Relaxed point defects in Ho2Ti2O7 (Fd-3m)

Each is one defect in a periodic cell, named by the atoms that it adds and removes. Nearby atoms may have rearranged, and its site needn't be the most stable one. Unless it was free, the lattice is the bulk crystal's, which may come from another functional.

O in place of one Ho atom (Ho15O57Ti16, charge -5), loosely relaxed in r2SCAN:
88
Lattice="0 10.0544 0 -10.0544 0 0 0 0 10.0544" pbc="T T T"
Ho -5.101 4.955 0.104
Ho -2.449 7.604 0.09
O -9.383 0.652 0.683
O -1.181 3.621 0.742
O -6.439 8.876 0.733
O -2.117 1.213 1.218
O -0.937 6.202 1.248
O -8.838 7.933 1.217
O -5.54 1.277 1.265
O -3.725 3.421 1.276
O -8.779 4.56 1.271
O -6.624 6.336 1.277
O -3.779 6.273 1.264
O -3.858 9.123 1.251
O -6.115 3.943 1.889
O -1.442 8.616 1.92
O -8.032 2.052 1.983
Ho -0.13 2.143 2.152
Ho -7.903 9.94 2.155
Ti -5.01 2.539 2.541
Ti -7.51 5.047 2.547
Ho -2.501 5.001 2.536
Ti -0.057 7.448 2.501
Ho -5.053 7.549 2.54
Ti -2.605 9.989 2.505
O -3.737 1.276 3.424
O -8.777 6.332 3.435
O -1.205 0.747 3.63
O -9.317 8.867 3.617
O -1.157 3.654 3.654
O -6.399 8.894 3.654
O -4.103 3.803 3.811
O -6.247 5.957 3.811
O -1.251 6.581 3.82
O -3.472 8.805 3.824
O -6.142 1.872 3.91
O -8.176 3.93 3.923
O -3.765 6.289 4.211
O -8.787 1.276 4.46
Ho -5.11 0.111 4.945
Ho -2.492 2.518 4.991
Ho -9.95 4.952 4.95
Ti -5.015 5.034 5.038
Ho -7.523 7.555 4.998
Ti -0.001 10.051 4.959
Ti -7.523 2.534 5.053
Ti -2.51 7.539 5.064
O -1.254 8.798 5.737
O -6.245 3.807 5.932
O -0.925 1.245 6.196
O -8.806 9.127 6.19
O -6.64 1.279 6.311
O -3.782 1.264 6.271
O -8.775 3.417 6.319
O -3.766 4.22 6.293
O -8.787 6.271 6.273
O -5.838 6.288 6.294
O -1.752 6.331 6.333
O -3.715 8.295 6.339
O -1.248 3.813 6.586
O -6.232 8.808 6.583
Ti -0.067 2.496 7.457
Ti -2.509 5.06 7.544
Ti -4.986 7.54 7.545
Ti -7.552 9.981 7.454
Ho -2.459 0.074 7.598
Ho -5.049 2.533 7.55
Ho -7.514 5.008 7.551
Ho -9.976 7.594 7.599
O -8.841 1.21 7.927
O -3.72 6.331 8.297
O -1.431 1.901 8.621
O -8.147 8.618 8.614
O -1.354 8.701 8.7
O -6.424 0.737 8.847
O -3.461 3.819 8.802
O -1.25 5.755 8.798
O -6.232 6.588 8.805
O -4.299 8.802 8.8
O -9.313 3.621 8.863
O -6.397 3.654 8.891
O -3.852 1.25 9.126
O -8.804 6.201 9.12
Ho -7.911 2.134 9.897
Ti -2.602 2.497 9.997
Ti -7.555 7.45 9.998
Ti -0.003 4.964 10.051
Ti -5.093 10.048 10.051

O in place of one Ho atom (Ho15O57Ti16, charge -4, atomic moments summing to 0.8 μB), loosely relaxed in r2SCAN:
88
Lattice="0 10.0544 0 -10.0544 0 0 0 0 10.0544" pbc="T T T"
Ho -5.102 4.954 0.104
Ho -2.443 7.612 0.078
O -9.319 0.73 0.735
O -6.411 8.855 0.746
O -1.204 3.648 0.755
O -2.079 1.242 1.246
O -0.918 6.216 1.247
O -8.811 7.975 1.244
O -5.576 1.272 1.256
O -3.747 3.422 1.272
O -8.786 4.505 1.265
O -6.627 6.314 1.274
O -3.774 6.275 1.25
O -3.844 9.14 1.25
O -6.184 3.875 1.848
O -8.135 1.931 1.896
O -1.416 8.641 1.915
Ho -0.212 2.214 2.227
Ho -7.837 9.851 2.223
Ti -5.014 2.529 2.532
Ti -7.521 5.046 2.538
Ho -2.517 5.019 2.538
Ti -0.06 7.449 2.505
Ho -5.028 7.53 2.54
Ti -2.605 9.989 2.507
O -3.754 1.273 3.422
O -8.78 6.313 3.431
O -9.304 8.848 3.645
O -1.224 0.76 3.658
O -1.186 3.668 3.669
O -6.387 8.866 3.667
O -4.134 3.799 3.802
O -6.252 5.927 3.803
O -1.252 6.59 3.813
O -3.465 8.802 3.817
O -6.198 1.833 3.855
O -8.218 3.867 3.861
O -3.765 6.288 4.204
O -8.797 1.269 4.439
Ho -5.103 0.112 4.951
Ti -7.533 2.524 5.049
Ho -2.511 2.523 5.012
Ho -9.952 4.956 4.955
Ti -5.018 5.029 5.033
Ho -7.522 7.534 5.022
Ti -0.002 10.051 4.969
Ti -2.507 7.543 5.063
O -1.254 8.798 5.751
O -6.252 3.802 5.903
O -0.912 1.247 6.212
O -8.804 9.142 6.204
O -6.638 1.277 6.295
O -3.777 1.257 6.277
O -8.778 3.418 6.302
O -3.767 4.212 6.291
O -8.796 6.273 6.281
O -5.845 6.288 6.292
O -1.754 6.326 6.326
O -3.722 8.29 6.33
O -1.252 3.81 6.593
O -6.237 8.804 6.587
Ho -5.029 2.542 7.533
Ti -0.068 2.503 7.459
Ho -7.508 5.024 7.536
Ti -2.505 5.063 7.547
Ti -4.985 7.544 7.547
Ti -7.545 9.981 7.454
Ho -2.454 0.069 7.607
Ho -9.983 7.6 7.607
O -8.809 1.241 7.96
O -3.724 6.327 8.293
O -1.411 1.902 8.643
O -8.148 8.639 8.635
O -1.325 8.728 8.725
O -6.399 0.75 8.83
O -9.301 3.647 8.844
O -3.452 3.816 8.801
O -1.25 5.769 8.797
O -6.236 6.598 8.803
O -4.284 8.803 8.798
O -6.383 3.667 8.865
O -3.84 1.254 9.142
O -8.8 6.213 9.139
Ho -7.833 2.211 9.82
Ti -2.602 2.503 9.997
Ti -7.549 7.45 9.996
Ti -5.086 10.049 10.05
Ti -0.003 4.968 10.051
